Relaxed structures: amorphous SiO2/HfO2 with an oxide layer of 75% Nb and 25% V

Each slab has the added oxide between SiO2 below and HfO2 above. Learned potentials melted, quenched and relaxed it. DFT then relaxed only its middle, for up to 12 steps.

A slab (Hf24Nb6O116Si24V2), relaxed in r2SCAN:
172
Lattice="10.5 0 0 0 10.5 0 0 0 30" pbc="T T F"
O 9.397 2.346 5.33
O 8.346 4.826 5.337
O 0.727 4.237 5.364
Si 9.644 3.925 5.732
O 1.41 1.772 5.8
O 10.32 10.194 5.821
O 6.551 6.678 5.944
O 3.377 3.662 6.008
Si 10.37 1.303 6.116
Si 1.814 3.294 6.21
O 2.364 9.515 6.325
Si 7.235 5.285 6.454
O 4.699 8.564 6.549
O 6.019 4.172 6.599
Si 0.819 9.331 6.776
O 4.219 6.012 6.869
Si 5.361 7.169 6.936
Si 4.443 4.417 6.991
O 0.429 7.787 7.104
O 9.6 4.135 7.319
Si 3.451 9.07 7.453
O 9.992 1.498 7.698
O 1.483 3.366 7.808
O 7.773 5.666 7.963
O 2.749 7.837 8.291
O 0.869 9.965 8.276
Si 0.24 4.218 8.438
O 4.112 3.984 8.516
O 0.948 5.666 8.549
Si 1.226 7.245 8.453
O 5.928 7.349 8.464
O 4.053 10.207 8.456
Si 10.428 0.563 8.951
Si 7.033 6.447 9.252
O 9.032 10.304 9.333
O 6.406 10.396 9.612
Si 4.83 0.179 9.775
Si 3.907 3.185 9.894
O 10.218 3.845 9.884
O 0.657 7.774 9.851
O 4.789 1.808 10.008
O 8.129 7.304 10.104
O 2.45 2.59 10.172
Si 7.824 0.121 10.339
O 0.514 1.057 10.369
O 6.223 5.625 10.441
O 8.024 1.665 10.813
O 4.014 4.438 10.918
O 4.133 9.697 10.868
Si 1.553 1.89 11.303
Si 10.419 4.259 11.448
Si 0.725 7.362 11.401
Si 4.944 5.639 11.488
O 0.557 5.739 11.622
Si 8.359 8.007 11.572
O 7.839 9.541 11.56
O 4.481 7.198 11.68
O 8.924 3.996 12.022
O 2.094 8.025 11.967
O 9.912 8.048 12.038
Si 3.635 8.586 11.951
Si 8.07 2.611 12.116
O 0.852 3.112 12.103
O 2.284 0.965 12.406
O 6.591 3.052 12.507
O 7.581 7.147 12.718
O 4.896 5.062 13.052
O 8.589 1.667 13.325
O 3.796 9.508 13.305
O 4.616 1.727 13.386
Si 3.45 0.62 13.52
Nb 5.498 3.545 13.977
O 9.585 6.137 14.539
Nb 7.756 6.499 14.499
O 6.912 4.884 14.592
O 0.005 0.193 14.763
O 10.328 3.001 14.81
O 2.885 0.653 15.093
Nb 8.977 1.427 15.143
O 6.303 7.837 15.062
O 4.471 3.154 15.486
O 1.212 8.065 15.64
O 7.433 2.606 15.685
O 7.894 10.357 15.653
Nb 1.103 9.851 15.984
O 8.402 7.473 16.214
Hf 10.334 6.695 16.387
Nb 6.992 8.91 16.395
Nb 0.272 3.456 16.512
Hf 3.753 1.713 16.766
O 1.37 5.305 16.831
O 9.739 1.85 16.91
O 9.418 4.815 16.906
O 2.137 2.876 17.051
Si 6.791 3.058 17.135
O 5.404 9.653 17.128
O 6.108 4.523 17.169
O 10.267 9.646 17.259
O 2.367 10.479 17.404
O 5.728 1.856 17.478
O 10.01 6.974 18.388
O 7.505 8.812 18.401
O 7.82 3.253 18.456
O 0.31 3.54 18.618
O 4.057 3.645 18.648
Hf 2.24 4.578 18.561
O 3.898 0.941 18.867
O 7.59 0.692 19.02
O 0.66 0.959 19.021
Hf 5.597 5.038 19.022
Hf 9.294 5.016 19.017
O 7.441 5.981 19.008
O 3.883 6.227 18.988
Hf 9.344 10.217 19.018
Hf 5.753 10.193 19.06
V 2.146 10.485 19.222
O 3.733 8.947 19.512
O 1.233 9.096 19.513
O 0.955 5.548 19.766
Hf 7.541 7.584 20.242
Hf 7.565 2.309 20.296
Hf 4.105 2.405 20.314
Hf 0.406 7.38 20.276
Hf 0.413 2.501 20.379
O 2.276 3.359 20.373
O 5.878 3.573 20.41
V 4.059 7.504 20.354
O 9.245 8.794 20.369
O 5.906 8.761 20.465
O 9.201 3.604 20.588
O 2.427 0.823 20.803
O 9.351 1.049 20.762
O 5.756 1.058 20.754
O 9.208 6.287 20.841
O 5.641 6.362 20.782
O 2.465 7.104 20.86
O 4.058 2.22 22.449
O 0.552 2.224 22.452
O 7.558 2.222 22.45
O 0.551 7.476 22.464
O 4.057 7.472 22.461
O 7.559 7.474 22.463
O 0.559 10.196 22.65
O 4.059 10.194 22.647
O 7.561 10.194 22.65
O 0.56 4.949 22.657
O 4.06 4.947 22.653
O 7.562 4.947 22.655
Hf 2.309 0.81 22.933
Hf 5.811 0.809 22.933
Hf 9.309 0.812 22.935
Hf 2.31 6.062 22.947
Hf 5.812 6.061 22.946
Hf 9.31 6.065 22.95
Hf 0.56 3.473 24.039
Hf 4.06 3.472 24.035
Hf 7.561 3.471 24.038
Hf 0.559 8.729 24.045
Hf 4.06 8.727 24.042
Hf 7.56 8.727 24.044
O 2.309 2.179 24.403
O 5.81 2.178 24.405
O 9.308 2.179 24.41
O 2.307 7.433 24.417
O 5.809 7.432 24.418
O 9.307 7.433 24.425
O 2.313 4.619 24.47
O 5.81 4.618 24.468
O 9.312 4.62 24.471
O 2.311 9.874 24.464
O 5.809 9.874 24.465
O 9.31 9.876 24.467

A slab (Hf24Nb6O116Si24V2), relaxed in r2SCAN:
172
Lattice="10.5 0 0 0 10.5 0 0 0 30" pbc="T T F"
O 9.19 0.723 5.249
O 6.332 1.3 5.228
O 3.861 0.31 5.391
O 1.359 10.039 5.475
O 3.289 8.157 5.655
O 3.444 5.372 5.808
Si 7.74 1.018 6.002
Si 2.856 9.693 6.037
Si 10.483 0.13 6.12
Si 4.929 1.329 6.082
O 4.402 2.863 6.162
Si 3.821 6.833 6.434
O 5.456 6.79 6.451
O 7.414 4.981 6.721
O 1.947 3.514 6.807
Si 3.469 4.04 6.757
O 8.003 7.577 6.817
O 7.447 10.14 6.784
O 0.426 1.409 6.99
O 7.867 2.301 6.989
O 9.841 3.925 6.955
O 9.927 9.384 6.993
Si 6.879 6.454 7.146
Si 0.567 2.962 7.381
Si 8.284 3.799 7.417
Si 8.409 9.022 7.422
O 5.157 0.792 7.615
O 3.045 9.826 7.668
O 3.082 6.84 7.912
O 3.98 4.497 8.262
O 5.314 8.679 8.435
Si 4.472 10.071 8.441
O 6.716 6.516 8.765
O 0.556 2.949 8.999
O 8.104 3.951 9.009
O 8.279 9.181 9.014
Si 3.432 5.796 9.112
Si 5.72 7.509 9.534
O 8.915 1.653 9.826
O 4.179 0.005 9.948
O 0.821 0.325 9.901
Si 0.013 1.732 9.888
O 4.489 6.607 10.042
O 2.242 5.377 10.093
Si 8.079 3.004 10.303
Si 7.969 8.902 10.596
O 6.553 2.817 10.7
O 6.549 8.13 10.747
O 9.181 7.973 11.108
Si 1.102 0.273 11.527
Si 4.114 0.42 11.498
O 7.743 10.206 11.547
O 0.435 1.913 11.575
O 8.899 3.525 11.595
Si 1.803 5.68 11.642
O 1.156 7.178 11.616
O 4.349 1.995 11.696
O 2.598 0.171 12.008
O 0.681 4.562 11.98
Si 5.753 2.715 12.117
Si 10.41 8.057 12.155
O 0.257 9.664 12.253
O 5.19 10.086 12.348
Si 10.271 3.343 12.438
O 2.991 5.518 12.698
Si 6.707 0.021 12.794
O 5.351 4.095 12.785
O 6.638 1.648 13.008
O 10.017 7.608 13.613
O 10.196 2.958 13.946
Nb 3.847 4.404 14.084
O 7.16 9.736 14.107
O 2.408 3.347 14.468
O 5.024 3.109 15.107
O 8.299 6.026 15.062
O 4.008 5.636 15.415
O 0.504 5.355 15.503
Nb 9.815 7.333 15.494
O 7.635 3.47 15.621
O 5.547 0.634 15.702
Hf 0.702 3.336 15.695
V 6.296 2.36 15.932
V 7.438 9.971 15.898
O 8.853 8.95 15.98
O 7.932 0.99 16.224
O 0.877 7.689 16.316
O 4.211 8.211 16.319
O 0.449 1.503 16.486
Nb 7.991 5.112 16.622
O 6.262 5.766 16.919
Hf 4.452 10.07 16.962
O 2.668 0.328 17.125
Nb 4.448 6.571 17.132
O 6.486 9.248 17.2
O 2.127 3.901 17.324
O 9.797 3.954 17.311
O 9.33 6.455 17.259
O 5.995 2.726 17.5
Hf 0.895 5.854 17.462
Si 1.249 0.826 17.685
O 2.791 6.386 17.877
O 0.546 10.241 18.697
O 4.456 4.704 18.835
O 1.439 1.978 18.908
O 7.798 4.803 18.898
O 5.027 7.369 18.878
O 4.77 10.23 18.929
O 0.567 7.276 19.049
Nb 2.766 3.671 19.18
O 8.002 7.609 19.241
O 8.063 10.07 19.2
O 4.281 2.271 19.295
O 7.919 2.346 19.299
O 0.907 4.639 19.307
Hf 9.506 3.668 19.353
Hf 6.368 8.922 19.424
Hf 6.131 3.526 19.459
Hf 9.711 8.792 19.504
Nb 4.405 0.871 20.635
Hf 7.855 6.199 20.638
Hf 4.399 6.32 20.578
Hf 1.04 0.902 20.676
Hf 8.046 0.922 20.681
O 2.807 4.974 20.661
Hf 0.994 6.227 20.7
O 6.113 5.085 20.809
O 9.534 5.077 20.809
O 2.848 10.392 20.793
O 9.872 2.301 20.95
O 6.148 10.369 20.928
O 9.836 10.247 20.971
O 6.114 2.337 21.106
O 2.613 2.395 21.086
O 2.71 7.429 21.101
O 6.167 7.646 21.111
O 9.751 7.594 21.165
O 0.959 1.19 22.755
O 4.455 1.191 22.756
O 7.957 1.19 22.756
O 0.959 6.441 22.759
O 4.456 6.44 22.76
O 7.954 6.442 22.759
O 0.956 3.712 22.947
O 4.459 8.965 22.949
O 4.457 3.713 22.952
O 7.957 3.713 22.95
O 0.956 8.962 22.95
O 7.955 8.962 22.953
Hf 2.706 2.594 23.24
Hf 6.206 2.595 23.24
Hf 9.706 2.594 23.24
Hf 2.707 7.845 23.243
Hf 6.205 7.843 23.246
Hf 9.706 7.844 23.244
Hf 0.957 5.178 24.338
Hf 4.456 5.178 24.341
Hf 7.957 5.178 24.339
Hf 0.957 10.429 24.336
Hf 4.458 10.429 24.337
Hf 7.957 10.428 24.339
O 2.705 1.218 24.713
O 6.207 1.213 24.707
O 9.706 1.214 24.709
O 2.706 6.469 24.715
O 6.204 6.464 24.715
O 9.707 6.465 24.713
O 2.704 4.027 24.767
O 6.207 4.023 24.769
O 9.707 4.025 24.767
O 2.708 9.279 24.766
O 6.206 9.272 24.774
O 9.707 9.275 24.77

A slab (Hf24Nb6O116Si24V2), relaxed in r2SCAN:
172
Lattice="10.5 0 0 0 10.5 0 0 0 30" pbc="T T F"
O 3.067 4.83 5.385
O 5.625 4.54 5.505
O 4.667 7.1 5.453
O 2.52 8.545 5.58
O 5.421 1.825 5.766
O 1.335 2.779 5.795
O 0.708 10.421 5.837
Si 4.436 5.567 5.899
O 0.04 7.7 5.915
O 4.965 9.688 5.898
O 9.241 5.176 6.025
Si 4.02 8.399 6.189
O 3.071 0.876 6.286
O 7.597 3.036 6.264
Si 1.106 8.886 6.297
Si 1.522 1.25 6.4
Si 5.995 3.208 6.37
Si 2.011 4.146 6.427
Si 4.64 0.647 6.531
Si 10.241 6.297 6.693
O 1.077 5.396 6.881
Si 8.636 4.002 6.995
O 4.352 5.691 7.52
O 9.753 3.099 7.736
O 2.792 3.655 7.78
O 3.855 8.33 7.819
O 1.115 1.322 7.945
O 5.402 3.393 7.894
O 1.316 8.785 7.924
O 5.012 0.699 8.116
O 9.558 6.74 8.112
O 7.817 4.798 8.151
Si 4.153 4.334 8.379
Si 10.461 2.067 8.754
Si 2.661 8.774 8.841
Si 8.626 5.834 9.081
O 9.398 1.056 9.442
O 7.532 6.969 9.572
O 3.301 10.022 9.626
Si 4.872 10.491 9.551
O 6.036 9.351 9.817
O 4.209 4.54 9.921
O 0.498 2.974 10.019
O 2.454 7.67 10.016
O 9.315 5.05 10.286
Si 7.307 8.399 10.323
O 8.716 9.216 10.257
O 1.377 5.38 10.475
O 4.905 1.194 10.625
Si 9.308 0.126 10.778
Si 0.187 4.364 10.804
Si 2.138 6.617 11.191
O 0.348 0.079 11.376
Si 4.422 4.744 11.492
O 5.951 5.143 11.83
O 8.181 0.643 11.858
O 3.453 5.966 11.895
O 7.05 7.97 11.859
Si 4.372 1.75 12.041
O 4.01 3.324 12.147
O 2.912 1.009 12.374
O 0.028 4.204 12.411
O 1.268 7.218 12.399
Si 1.306 0.612 12.606
V 6.579 6.53 12.775
O 5.81 1.638 12.884
Si 7.443 1.518 13.01
O 8.403 2.846 13.101
O 0.47 1.837 13.249
Si 9.982 3.096 13.459
O 5.239 7.139 13.639
O 1.331 9.937 13.727
O 7.689 5.978 13.768
O 9.546 8.117 13.76
Nb 0.626 7.651 14.166
O 7.564 0.947 14.546
O 2.7 8.191 14.793
O 10.115 3.491 15.042
O 0.632 5.968 15.28
O 4.356 5.016 15.391
Hf 4.335 7.244 15.36
Nb 2.001 9.97 15.62
O 3.534 0.464 15.944
O 0.517 8.551 16.026
O 8.117 9.087 16.12
O 5.023 8.969 16.202
O 0.617 0.505 16.261
Nb 7.201 1.605 16.268
O 6.181 6.839 16.323
O 6.756 3.377 16.423
Nb 0.15 4.646 16.467
O 2.063 3.928 16.655
V 3.5 4.828 16.807
O 8.928 5.29 16.794
O 5.921 0.528 16.992
O 3.065 6.508 16.952
O 8.771 1.332 17.231
Hf 7.038 5.254 17.242
Nb 6.714 8.628 17.2
Hf 9.801 9.746 17.187
Si 4.258 10.24 17.34
O 2.785 9.198 17.439
O 4.582 4.646 18.168
O 10.374 3.373 18.323
O 3.791 0.92 18.445
O 0.876 5.76 18.435
O 7.353 7.134 18.352
Hf 1.994 7.526 18.501
O 7.906 9.663 18.488
O 0.152 8.473 18.58
O 5.131 9.317 18.567
O 0.097 0.451 18.873
O 7.47 4.716 19.106
Nb 9.421 1.933 19.159
O 7.494 1.803 19.527
O 3.869 7.008 19.506
O 2.512 3.466 19.929
Hf 3.649 1.777 20.141
Hf 0.513 4.614 20.121
Hf 3.965 5.016 20.215
O 2.123 8.633 20.237
Hf 7.664 6.869 20.289
Hf 7.353 10.103 20.341
O 5.183 3.18 20.448
Hf 4.284 8.849 20.395
Hf 0.243 9.514 20.362
O 9.413 3.164 20.615
Hf 7.126 3.553 20.599
O 8.882 8.496 20.609
O 6.198 8.322 20.68
O 5.439 0.372 20.834
O 9.317 5.792 20.834
O 9.202 0.51 20.864
O 2.228 0.638 20.91
O 2.092 5.729 20.88
O 5.9 5.654 20.901
O 0.451 4.471 22.491
O 3.948 4.469 22.492
O 7.448 4.47 22.491
O 0.449 9.721 22.489
O 3.948 9.719 22.49
O 7.449 9.72 22.488
O 0.451 1.748 22.684
O 3.95 1.747 22.685
O 7.449 1.747 22.683
O 0.45 6.997 22.684
O 3.949 6.996 22.687
O 7.45 6.996 22.683
Hf 2.199 0.634 22.974
Hf 5.699 0.634 22.973
Hf 9.2 0.634 22.972
Hf 2.199 5.883 22.976
Hf 5.699 5.883 22.976
Hf 9.2 5.883 22.975
Hf 0.45 3.219 24.073
Hf 3.95 3.219 24.075
Hf 7.45 3.219 24.074
Hf 0.45 8.47 24.074
Hf 3.951 8.469 24.075
Hf 7.45 8.469 24.071
O 5.699 4.515 24.45
O 9.199 4.512 24.447
O 2.197 9.764 24.448
O 5.7 9.765 24.447
O 9.198 9.763 24.445
O 2.201 2.072 24.498
O 5.7 2.073 24.498
O 9.199 2.072 24.497
O 2.197 4.514 24.451
O 2.2 7.323 24.5
O 5.701 7.324 24.497
O 9.2 7.322 24.499

A slab (Hf24Nb6O116Si24V2), relaxed in r2SCAN:
172
Lattice="10.5 0 0 0 10.5 0 0 0 30" pbc="T T F"
O 4.816 9.271 5.281
O 5.303 1.534 5.408
O 2.946 6.941 5.505
O 7.318 10.379 5.492
O 1.127 8.597 5.595
O 5.71 4.229 5.708
Si 5.718 0.02 5.855
O 1.994 0.681 5.925
O 5.503 6.865 5.989
Si 4.252 7.87 5.997
O 0.053 6.23 6.072
O 7.854 5.862 6.207
Si 1.434 7.113 6.19
O 9.991 10.393 6.199
Si 5.011 2.874 6.29
O 3.381 3.003 6.255
O 0.699 2.908 6.365
Si 1.025 9.971 6.424
Si 8.499 0.38 6.505
O 8.59 2.023 6.482
Si 6.28 5.552 6.496
Si 2.096 2.129 6.681
Si 9.253 5.872 7.04
Si 9.8 2.844 7.212
O 5.594 0.103 7.478
O 3.852 8.416 7.464
O 9.397 4.352 7.578
O 5.571 2.79 7.834
O 1.685 7.072 7.81
O 8.112 10.235 7.948
O 1.512 9.627 7.954
O 6.005 5.307 8.097
O 2.183 1.842 8.285
O 9.069 6.907 8.303
Si 2.499 8.381 8.346
O 10.091 1.973 8.549
Si 6.66 10.375 8.66
Si 5.738 3.947 8.973
Si 0.967 1.789 9.374
O 6.392 9.115 9.619
O 6.823 1.109 9.775
O 4.385 3.911 9.869
Si 8.863 6.75 9.854
O 2.921 8.255 9.897
O 6.917 4.014 10.054
O 0.807 0.456 10.309
O 1.059 3.084 10.325
O 9.331 5.264 10.281
O 7.304 6.818 10.304
O 9.709 7.922 10.556
O 8.83 2.729 10.829
Si 8.267 4.217 10.882
Si 6.6 8.154 10.913
Si 7.747 1.525 11.052
O 3.381 5.935 11.124
Si 3.532 7.54 11.244
O 8.844 0.399 11.388
Si 3.919 4.429 11.35
O 5.12 7.884 11.469
Si 10.446 0.411 11.704
Si 1.188 3.162 11.937
O 2.776 3.504 12.047
Si 9.328 8.296 12.096
O 7.694 8.608 12.07
O 6.843 1.987 12.342
O 5.209 4.352 12.335
O 0.567 1.716 12.5
O 0.339 4.438 12.526
O 8.162 4.66 12.478
O 2.719 8.054 12.524
O 10.407 9.469 12.521
O 9.588 6.91 12.926
Si 9.555 5.297 13.121
Nb 6.045 3.195 13.63
O 4.563 2.343 14.052
O 1.814 2.976 14.488
O 2 5.918 14.46
Nb 2.633 8.308 14.453
O 2.908 10.224 14.484
O 9.708 4.966 14.684
O 6.079 5.119 14.697
Nb 1.115 4.57 15.152
Hf 2.975 1.495 15.274
O 4.009 7.697 15.3
O 6.896 2.62 15.351
O 1.139 8.22 15.632
V 6.271 5.748 16.221
O 6.622 7.447 16.337
O 6.896 10.439 16.254
O 10.227 3.212 16.541
O 4.546 1.736 16.656
O 2.384 4.121 16.747
O 7.713 5.04 16.748
O 1.784 1.162 16.758
Nb 6.333 1.734 16.94
O 0.342 5.815 16.862
O 4.909 5.132 17.206
Nb 9.507 4.577 17.348
Hf 0.988 7.747 17.527
Nb 6.497 9.062 17.466
V 3.347 4.782 17.916
O 10.185 9.299 17.906
O 4.784 8.988 17.953
O 2.251 9.085 18.207
Hf 1.079 0.337 18.334
O 6.696 3.024 18.277
O 2.67 6.264 18.483
O 6.484 0.417 18.623
O 9.992 1.47 18.759
O 7.468 8.479 19.007
O 9.725 4.421 19.192
O 6.776 5.676 19.196
O 10.433 7.203 19.275
O 3.333 3.838 19.352
O 2.844 0.704 19.566
Hf 3.691 9.214 19.691
Hf 9.375 8.956 19.81
Hf 6.628 3.892 20.131
O 4.857 7.589 20.301
O 0.358 10.24 20.467
Hf 6.543 0.833 20.567
Hf 9.974 5.853 20.634
O 2.407 8.03 20.618
Hf 9.906 1.641 20.669
O 5.224 2.429 20.668
O 7.947 2.392 20.662
Hf 3.19 6.263 20.654
Hf 6.713 6.888 20.658
Hf 3.12 2.204 20.759
O 1.205 2.495 20.975
O 8.654 7.504 21.025
O 5.014 5.123 21.143
O 1.383 5.317 21.138
O 4.896 10.221 21.104
O 8.31 10.332 21.058
O 8.138 5.004 21.207
O 3.096 1.04 22.761
O 6.592 1.036 22.762
O 10.097 1.036 22.767
O 3.099 6.29 22.768
O 6.594 6.286 22.771
O 10.094 6.286 22.771
O 3.091 3.763 22.963
O 6.593 3.762 22.962
O 10.097 3.759 22.962
O 3.092 9.014 22.966
O 6.595 9.009 22.961
O 10.094 9.01 22.958
Hf 1.343 10.126 23.248
Hf 4.845 10.124 23.249
Hf 8.344 10.125 23.248
Hf 1.344 4.875 23.256
Hf 4.843 4.876 23.256
Hf 8.346 4.876 23.253
Hf 3.093 2.287 24.348
Hf 6.592 2.289 24.346
Hf 10.094 2.289 24.349
Hf 3.094 7.54 24.353
Hf 6.595 7.538 24.353
Hf 10.094 7.542 24.35
O 1.351 0.994 24.721
O 4.846 0.994 24.72
O 8.337 0.997 24.718
O 1.35 6.247 24.725
O 4.844 6.243 24.73
O 8.346 6.246 24.726
O 1.342 3.434 24.781
O 4.84 3.434 24.777
O 8.345 3.436 24.773
O 1.34 8.687 24.775
O 4.845 8.684 24.774
O 8.345 8.687 24.774

A slab (Hf24Nb6O116Si24V2), relaxed in r2SCAN:
172
Lattice="10.5 0 0 0 10.5 0 0 0 30" pbc="T T F"
O 3.835 1.949 5.393
O 5.42 7.312 5.391
O 4.566 9.791 5.475
O 4.214 4.76 5.64
O 7.179 9.641 5.553
O 2.009 0.063 5.826
O 2.869 7.014 5.93
O 0.617 8.298 5.883
O 9.753 10.49 5.884
Si 3.579 0.453 6.036
O 0.619 5.64 6.019
Si 5.799 8.831 5.957
Si 4.319 6.324 6.135
O 7.817 1.751 6.242
Si 3.627 3.347 6.238
Si 8.202 0.136 6.365
O 2.006 3.444 6.416
Si 0.658 9.84 6.381
O 9.778 3.491 6.527
Si 1.352 7.005 6.479
Si 0.667 4.243 6.849
Si 8.435 2.931 7.227
O 3.978 0.544 7.614
O 4.425 3.103 7.634
O 5.976 8.555 7.551
O 7.401 4.099 7.75
O 4.625 6.351 7.738
O 0.725 9.852 7.99
O 8.092 10.269 7.959
O 1.272 7.04 8.112
O 0.771 4.534 8.447
Si 4.677 1.736 8.473
O 8.822 2.155 8.593
Si 5.634 7.336 8.564
O 6.238 1.427 8.797
Si 7.788 0.97 9.008
O 6.863 6.361 9.013
Si 7.138 4.808 9.215
Si 1.234 5.849 9.235
Si 1.263 9.891 9.497
O 2.803 9.38 9.59
O 4.886 7.819 9.915
O 1.175 0.929 10.004
O 3.995 1.852 9.955
O 5.906 4.277 10.112
O 8.413 4.779 10.214
O 2.491 5.422 10.174
O 0.084 6.208 10.255
O 0.316 8.938 10.379
O 7.972 0.495 10.515
Si 4.052 9.034 10.566
O 5.161 10.224 10.732
Si 9.221 5.889 11.039
Si 4.794 1.22 11.245
O 8.697 7.426 11.245
Si 0.92 1.686 11.415
O 1.637 3.13 11.41
Si 2.464 4.523 11.553
Si 9.933 8.446 11.64
O 9.844 1.848 11.689
O 5.899 2.302 11.687
Si 5.556 3.892 11.651
Si 8.726 0.692 11.938
O 3.989 4.176 11.919
O 3.397 8.856 12.061
O 9.351 9.755 12.339
O 9.657 5.313 12.489
O 1.404 0.64 12.592
O 3.988 1.002 12.644
O 0.39 7.654 12.699
O 1.798 5.381 12.764
O 6.322 4.621 12.893
V 2.848 10.243 13.072
O 7.815 1.075 13.172
Si 0.409 6.1 13.194
O 2.879 9.938 14.618
Nb 6.108 4.428 14.82
O 0.126 6.077 14.774
O 6.892 2.842 15.027
Hf 7.759 0.966 15.125
O 5.359 6.423 15.052
O 5.993 10.322 15.102
O 4.386 3.845 15.39
O 9.163 10.029 15.597
O 9.467 2.274 15.73
O 1.03 8.24 16.218
O 1.666 3.104 16.254
O 6.99 5.11 16.433
O 2.129 5.605 16.477
Nb 0.378 6.337 16.631
Nb 5.601 6.798 16.799
Nb 5.494 10.053 16.842
V 0.167 2.392 16.89
Nb 3.252 4.126 16.863
O 6.819 8.288 16.946
Nb 10.259 9.379 16.92
O 0.63 0.774 16.956
O 7.052 0.857 17.083
O 9.749 4.938 17.134
O 4.063 0.6 17.286
O 4.289 8.279 17.254
O 9.4 7.646 17.45
O 4.419 5.578 17.708
Hf 8.051 4.486 18.246
O 9.196 2.645 18.295
O 3.759 3.03 18.312
O 1.206 6.622 18.563
O 1.054 9.503 18.581
O 8.993 9.966 18.564
O 1.174 2.656 18.67
O 6.901 6.324 18.685
O 6.714 3.002 18.751
Hf 2.666 8.106 18.815
O 6.328 9.855 18.823
Hf 2.746 1.269 18.905
Hf 7.805 8.237 18.894
Hf 7.771 1.185 19.007
O 3.327 9.877 19.407
O 9.355 4.816 19.799
O 4.217 7.754 20.055
Hf 10.498 2.961 20.2
Hf 5.284 3.092 20.247
O 9.4 7.986 20.193
O 4.182 1.379 20.316
Hf 5.487 6.194 20.318
Hf 0.215 6.322 20.294
Hf 10.49 9.884 20.261
O 9.367 1.16 20.396
O 4.216 4.718 20.358
Hf 5.082 9.864 20.376
O 1.423 1.016 20.629
O 6.641 1.064 20.706
O 1.486 8.075 20.712
O 6.683 8.145 20.691
O 1.219 4.58 20.779
O 6.744 4.591 20.782
O 0.272 2.841 22.373
O 5.518 2.857 22.371
O 0.276 6.344 22.374
O 5.521 6.347 22.372
O 5.52 9.845 22.364
O 0.269 9.85 22.367
O 2.797 2.851 22.571
O 8.046 2.851 22.566
O 2.799 6.348 22.567
O 8.051 6.345 22.561
O 2.797 9.85 22.559
O 8.043 9.846 22.57
Hf 1.681 1.099 22.853
Hf 6.934 1.099 22.853
Hf 1.684 4.599 22.859
Hf 6.93 4.599 22.856
Hf 1.684 8.099 22.851
Hf 6.933 8.094 22.852
Hf 4.267 9.848 23.947
Hf 9.518 2.846 23.955
Hf 4.268 2.85 23.957
Hf 4.269 6.349 23.957
Hf 9.517 6.345 23.954
Hf 9.52 9.846 23.952
O 0.311 1.094 24.327
O 5.56 1.1 24.32
O 0.31 4.594 24.328
O 5.561 4.602 24.331
O 0.311 8.101 24.321
O 5.561 8.099 24.324
O 3.12 1.097 24.378
O 8.371 1.099 24.38
O 3.12 4.602 24.388
O 8.37 4.599 24.383
O 3.12 8.103 24.378
O 8.371 8.092 24.38
